Computed properties of LiAgIn2Se3S (P1)

This crystal was built from LiAgGa2S4 (I-4; itself a constructed crystal) by replacing Ga by In, then replacing 75% of the S by Se in an ordered pattern.

Our DFT code relaxed the cell in HSE06, with our DFT code's soft PAW datasets, plane waves to 420 eV, Gaussian smearing of 0.02 eV, and energies, forces and stresses corrected to twice the k-points along each axis by r2SCAN's change. A copy was also relaxed with r2SCAN (our DFT code) and the machine-learned potential MACE-MPA-0+D3(BJ).

Computing times, on virtual CPUs of a shared AMD EPYC server
Method | k-points | One run
HSE06 (our DFT code) | 4×4×4 | 2.4 min on 2 CPUs
r2SCAN (our DFT code) | 6×6×6 | 4.2 min on 2 CPUs
LAK (VASP) | 6×6×6 | not given
HSE12s (our DFT code) | 3×3×3 | 1.9 min on 1 CPU
MACE-MPA-0+D3(BJ) | n/a | under 1 s on 1 CPU
One run is the wall time to compute the 8-atom cell from scratch, at fixed geometry with those k-points, plus any analysis of its bands, orbitals and charges, which differs between methods. Semilocal runs correct the energies, forces and stresses of HSE06 (our DFT code) and HSE12s (our DFT code) for a coarse k-mesh, and a single run's time leaves them out.

The formation energy's elemental references include the S8 molecule.

The crystal is triclinic (P1). Its primitive cell in extended XYZ format, in Å:
8
Lattice="-3.0272 3.0112 5.8336 3.0228 -2.972 5.8113 3.032 2.9767 -5.8136" pbc="T T T"
Li 2.968 2.928 5.743
Se 1.587 -1.482 7.223
Se 1.551 1.446 -1.403
Se 1.497 4.51 1.431
S 1.441 1.556 4.417
In 0.036 0.044 5.815
In 0.043 2.982 2.931
Ag 2.985 0.098 2.992

Property | Method and value
Band gap (eV) | HSE06 gives 1.91, r2SCAN gives 1.37
Formation energy (eV/atom) | HSE06 gives −0.790, r2SCAN gives −0.812, MACE-MPA-0+D3(BJ) gives −0.664
Volume per atom (Å³) | HSE06 gives 26.39, r2SCAN gives 26.27, MACE-MPA-0+D3(BJ) gives 25.68
Bulk modulus (GPa) | MACE-MPA-0+D3(BJ) gives 43

In HSE06 the gap is direct. LDA in the program VASP disagrees on the band gap, giving 0.80 eV. PBEsol in our DFT code disagrees on the band gap, giving 0.84 eV. HLE17 in the program VASP has no result, as it failed a test of convergence.

At 0 K, HSE06 finds no imaginary vibration at the zone centre.